Relaxed surfaces of RhGa3 (P42/mnm)

Miller indices refer to the conventional cell with roughly a = 6.5 Å, c = 6.5 Å. A slab's termination, or an adsorbate's site, needn't be the most stable one. Unless it was free, the lattice is the bulk crystal's, which may come from another functional.

A (111) slab (36 Ga and 12 Rh atoms), relaxed in r2SCAN:
48
Lattice="9.1676 0 0 4.5838 8.0187 0 0 0 25.6231" pbc="T T F"
Ga 1.187 1.287 7.576
Ga 7.788 1.279 7.578
Ga 12.197 6.446 8.14
Ga 5.946 6.45 8.141
Ga 2.152 3.667 8.44
Ga 6.827 3.673 8.443
Rh 4.49 4.511 8.407
Ga 4.489 2.017 8.456
Ga 9.075 5.973 8.996
Rh 2.992 0.014 9.068
Rh 5.986 0.013 9.067
Rh 9.072 3.588 9.676
Ga 1.299 1.445 10.164
Ga 7.674 1.45 10.166
Ga 4.487 4.919 10.731
Ga 6.778 6.671 10.856
Ga 11.369 6.674 10.858
Ga 4.488 0.548 10.993
Ga 7.626 4.047 11.627
Ga 10.517 4.049 11.627
Rh 9.073 1.95 12.226
Ga 4.491 7.537 12.579
Ga 2.198 1.471 12.81
Ga 6.782 1.466 12.813
Rh 5.982 5.477 12.812
Rh 12.164 5.477 12.812
Ga 4.491 3.417 13.044
Rh 4.489 0.986 13.397
Ga 7.626 6.908 13.996
Ga 10.517 6.906 13.996
Ga 9.072 2.388 14.63
Ga 6.778 4.284 14.767
Ga 11.369 4.281 14.766
Ga 4.487 6.035 14.892
Ga 3.09 1.486 15.457
Ga 5.883 1.491 15.459
Rh 9.072 7.367 15.947
Rh 7.575 2.922 16.555
Rh 10.57 2.923 16.556
Ga 9.075 4.981 16.627
Ga 9.073 0.919 17.167
Rh 4.49 6.444 17.216
Ga 6.827 7.281 17.18
Ga 11.319 7.287 17.183
Ga 3.029 4.509 17.483
Ga 5.946 4.505 17.483
Ga 5.771 1.649 18.047
Ga 3.205 1.657 18.045

A (111) slab (36 Ga and 12 Rh atoms), relaxed in r2SCAN with the first 16 atoms held:
48
Lattice="9.1676 0 0 4.5838 8.0187 0 0 0 24.8182" pbc="T T F"
Ga 7.857 4.134 10.931
Ga 10.479 4.134 10.931
Rh 9.168 1.941 11.187
Ga 4.584 7.583 11.736
Ga 2.292 1.468 11.867
Ga 6.876 1.468 11.867
Rh 6.048 5.477 11.867
Rh 12.288 5.477 11.867
Ga 4.584 3.372 11.998
Rh 4.584 0.995 12.546
Ga 7.857 6.821 12.803
Ga 10.479 6.821 12.803
Ga 9.168 2.251 13.608
Ga 6.876 4.167 13.747
Ga 11.459 4.167 13.747
Ga 4.584 6.084 13.887
Ga 6.09 6.604 7.203
Ga 12.245 6.604 7.203
Rh 4.584 4.681 7.502
Ga 4.584 2.136 7.58
Ga 2.256 3.916 7.781
Ga 6.911 3.916 7.781
Ga 9.168 6.041 8.109
Rh 3.141 0.074 8.224
Rh 6.027 0.074 8.224
Rh 9.168 3.699 8.834
Ga 1.386 1.588 8.905
Ga 7.782 1.588 8.905
Ga 4.584 4.956 9.822
Ga 6.742 6.741 9.906
Ga 11.593 6.741 9.906
Ga 4.584 0.646 10.117
Ga 3.156 1.364 14.643
Ga 6.011 1.364 14.643
Rh 9.168 7.313 15.041
Ga 9.168 0.57 15.632
Rh 7.73 2.814 15.581
Rh 10.605 2.814 15.581
Ga 9.168 4.903 15.558
Ga 6.954 6.865 16.061
Ga 11.381 6.865 16.061
Rh 4.584 6.203 16.267
Ga 3.238 4.162 16.474
Ga 5.93 4.162 16.474
Ga 4.584 1.029 17.147
Ga 2.15 1.218 17.542
Ga 7.017 1.218 17.542
Ga 9.168 2.508 17.748

A (001) slab (24 Ga and 8 Rh atoms), relaxed in r2SCAN with the first 12 atoms held:
32
Lattice="6.4824 0 0 0 6.4824 0 0 0 27.514" pbc="T T F"
Ga 3.241 0 12.112
Rh 5.447 1.035 12.112
Ga 0 3.241 12.112
Rh 1.035 5.447 12.112
Ga 4.168 2.314 13.749
Ga 2.314 4.168 13.749
Ga 0.927 0.927 13.765
Ga 5.555 5.555 13.765
Ga 3.241 0 15.402
Rh 2.206 2.206 15.402
Ga 0 3.241 15.402
Rh 4.276 4.276 15.402
Ga 4.431 2.18 7.418
Ga 2.18 4.431 7.418
Ga 0.464 0.464 8.114
Ga 3.432 0.02 8.302
Ga 0.02 3.432 8.302
Rh 2.207 2.207 8.793
Rh 4.23 4.23 8.909
Ga 4.255 2.207 10.326
Ga 2.207 4.255 10.326
Ga 5.653 5.653 10.276
Ga 1.093 1.093 10.67
Ga 4.213 2.27 16.979
Ga 2.27 4.213 16.979
Ga 1.042 1.042 17.251
Ga 5.435 5.435 17.257
Rh 5.437 1.045 18.586
Rh 1.045 5.437 18.586
Ga 3.239 0.004 18.908
Ga 0.004 3.239 18.908
Ga 0.006 0.006 20.486

A (101) slab (36 Ga and 12 Rh atoms), relaxed in r2SCAN with the first 16 atoms held:
48
Lattice="6.4824 0 0 0 9.2364 0 0 0 27.1102" pbc="T T F"
Ga 2.314 2.938 11.788
Ga 0.927 7.557 11.788
Ga 3.241 0.137 12.276
Ga 0 4.755 12.276
Ga 5.555 1.954 12.765
Ga 4.168 6.572 12.765
Rh 1.035 3.207 13.848
Rh 2.206 7.825 13.848
Ga 0.927 0.653 14.086
Ga 2.314 5.271 14.086
Ga 3.241 2.48 14.585
Ga 0 7.099 14.585
Ga 5.555 4.308 15.085
Ga 4.168 8.926 15.085
Rh 5.447 1.754 15.323
Rh 4.276 6.372 15.323
Ga 1.501 1.334 7.29
Ga 1.74 5.952 7.29
Ga 3.825 4.495 7.621
Ga 5.898 9.113 7.621
Ga 4.107 1.843 7.868
Ga 5.617 6.462 7.868
Rh 2.17 3.167 9.333
Rh 1.071 7.785 9.333
Ga 6.38 2.321 9.537
Ga 3.343 6.94 9.537
Ga 2.356 0.568 9.652
Ga 0.885 5.186 9.652
Ga 4.216 4.238 10.384
Ga 5.507 8.856 10.384
Rh 4.283 1.718 10.722
Rh 5.44 6.336 10.722
Ga 1.031 2.921 16.404
Ga 2.21 7.539 16.404
Ga 0.157 0.457 17.057
Ga 3.084 5.075 17.057
Ga 4.213 2.228 17.367
Ga 5.511 6.846 17.367
Rh 2.213 3.332 18.473
Rh 1.028 7.95 18.473
Ga 2.267 0.809 19.011
Ga 0.974 5.427 19.011
Ga 0.123 2.775 19.581
Ga 3.118 7.394 19.581
Rh 4.391 1.906 19.693
Ga 4.19 4.395 19.687
Rh 5.332 6.524 19.693
Ga 5.534 9.013 19.687

A (212) slab (60 Ga and 20 Rh atoms), relaxed in r2SCAN with the first 24 atoms held:
80
Lattice="9.2364 0 0 -4.5496 13.7627 0 0 0 25.215" pbc="T T F"
Ga 2.938 6.861 10.749
Ga -3.965 13.739 10.738
Rh 6.304 3.546 10.78
Ga 0.137 6.152 11.52
Ga 2.48 13.033 11.52
Ga 6.572 5.443 12.291
Rh 3.207 8.758 12.26
Ga -0.31 12.328 12.301
Ga 0.653 8.939 12.448
Ga 7.557 2.061 12.458
Ga 4.755 3.099 12.607
Ga -2.138 9.98 12.607
Rh -2.864 12.306 12.562
Rh -1.411 7.654 12.653
Ga 1.954 4.136 12.757
Ga 4.308 11.021 12.767
Ga 2.938 0.755 12.924
Ga 5.271 7.632 12.913
Rh 1.754 11.202 12.955
Ga 0.137 0.045 13.695
Ga 2.48 6.927 13.695
Rh 3.207 2.651 14.435
Ga -0.31 6.221 14.476
Ga 2.022 13.099 14.466
Ga -2.364 11.693 7.42
Ga 2.006 4.128 7.734
Ga 2.284 8.472 7.843
Ga 4.172 10.676 7.827
Ga 5.227 7.349 8.042
Ga 6.77 2.574 8.061
Ga -0.406 9.535 8.056
Ga 1.694 0.236 8.246
Ga 0.204 2.285 8.194
Rh -1.522 7.281 8.156
Rh 1.752 10.819 8.261
Rh 3.083 6.24 8.434
Ga 0.607 6.345 8.631
Rh -2.987 9.655 8.649
Ga 2.774 12.995 8.594
Ga 6.976 5.098 8.821
Ga -0.071 12.336 8.87
Ga 4.282 4.544 9.784
Rh 7.78 1.087 10.097
Ga 5.252 1.281 10.231
Ga 4.506 9.286 10.25
Ga -2.462 11.452 10.2
Ga 2.406 2.32 10.346
Ga -1.898 8.119 10.31
Ga -0.478 3.499 10.413
Rh 1.7 4.659 10.442
Rh 3.165 0.006 10.456
Ga 1.981 10.37 10.562
Ga 2.924 9.626 14.629
Rh 7.833 1.556 14.743
Rh 6.322 6.214 14.686
Ga 0.701 2.789 14.796
Ga 5.256 1.447 14.894
Ga 0.38 10.706 14.91
Ga -2.44 11.878 14.92
Ga 4.315 4.897 15.044
Ga 7.039 3.913 15.105
Rh 1.785 5.089 15.144
Ga -1.718 8.384 15.304
Ga 5.026 7.753 16.161
Ga 2.496 1.049 16.288
Ga 2.253 7.081 16.542
Rh -1.301 10.425 16.533
Ga 8.85 0.023 16.726
Rh 6.332 0.12 16.804
Rh 3.241 9.253 16.912
Ga 2.876 3.578 17.009
Ga -0.35 6.619 17.081
Ga 5.427 10.43 17.123
Rh -2.803 12.729 17.076
Ga 0.256 4.159 17.242
Ga 2.678 11.619 17.249
Ga -0.289 12.632 17.214
Ga 7.673 2.347 17.267
Ga 0.743 9.313 17.317
Ga 5.048 2.266 17.442
